Relaxed structures: Ba2HgO2Cl2

In Ba2HgO2Cl2, every Hg atom was replaced by Mg or Zn. Each began in the structure of Ba2HgO2Cl2, and the atoms and the lattice relaxed within its symmetry.

Ba2HgO2Cl2 (C2/m), relaxed in SCAN+rVV10 (VASP):
{"group": "C2/m", "cell": {"a": 11.884, "b": 4.184, "c": 7.99, "beta": 120.93}, "sites": [["Ba", "4i", 0.1881, 0, 0.743], ["Cl", "4i", 0.0758, 0.5, 0.3659], ["Hg", "2a", 0, 0, 0], ["O", "4i", 0.1867, 0, 0.0701]]}

Ba2HgO2Cl2 (C2/m), relaxed in r2SCAN+D3(BJ)-ATM (our DFT code):
{"group": "C2/m", "cell": {"a": 11.946, "b": 4.192, "c": 8.003, "beta": 120.95}, "sites": [["Ba", "4i", 0.1893, 0, 0.7445], ["Cl", "4i", 0.0754, 0.5, 0.3652], ["Hg", "2a", 0, 0, 0], ["O", "4i", 0.1849, 0, 0.069]]}

Ba2MgO2Cl2 (C2/m), relaxed in PBEsol (our DFT code):
{"group": "C2/m", "cell": {"a": 12.101, "b": 4.053, "c": 7.298, "beta": 120.59}, "sites": [["Ba", "4i", 0.1957, 0, 0.7449], ["Cl", "4i", 0.0526, 0.5, 0.3077], ["Mg", "2a", 0, 0, 0], ["O", "4i", 0.1747, 0, 0.0724]]}

Ba2MgO2Cl2 (C2/m), relaxed in r2SCAN+D3(BJ)-ATM (our DFT code):
{"group": "C2/m", "cell": {"a": 12.169, "b": 4.08, "c": 7.349, "beta": 120.87}, "sites": [["Ba", "4i", 0.1953, 0, 0.7444], ["Cl", "4i", 0.0528, 0.5, 0.3077], ["Mg", "2a", 0, 0, 0], ["O", "4i", 0.1733, 0, 0.0725]]}

Ba2ZnO2Cl2 (C2/m), relaxed in SCAN+rVV10 (VASP):
{"group": "C2/m", "cell": {"a": 11.599, "b": 4.13, "c": 7.761, "beta": 121.06}, "sites": [["Ba", "4i", 0.1921, 0, 0.7457], ["Cl", "4i", 0.0664, 0.5, 0.3454], ["O", "4i", 0.1715, 0, 0.0647], ["Zn", "2a", 0, 0, 0]]}

Ba2ZnO2Cl2 (C2/m), relaxed in r2SCAN+D3(BJ)-ATM (our DFT code):
{"group": "C2/m", "cell": {"a": 11.605, "b": 4.143, "c": 7.803, "beta": 121.08}, "sites": [["Ba", "4i", 0.1925, 0, 0.7469], ["Cl", "4i", 0.0674, 0.5, 0.3472], ["O", "4i", 0.1707, 0, 0.0639], ["Zn", "2a", 0, 0, 0]]}
